Relaxed crystal structures

ZrAl2Ge (I4/mmm), relaxed in OFR2:
{"group": "I4/mmm", "cell": {"a": 3.873, "c": 9.145}, "sites": [["Zr", "2a", 0, 0, 0], ["Al", "4d", 0, 0.5, 0.25], ["Ge", "2b", 0, 0, 0.5]]}

ZrAl2Ge (I-4m2), relaxed in r2SCAN:
{"group": "I-4m2", "cell": {"a": 3.939, "c": 8.802}, "sites": [["Zr", "2a", 0, 0, 0], ["Al", "2b", 0, 0, 0.5], ["Al", "2c", 0, 0.5, 0.25], ["Ge", "2d", 0, 0.5, 0.75]]}
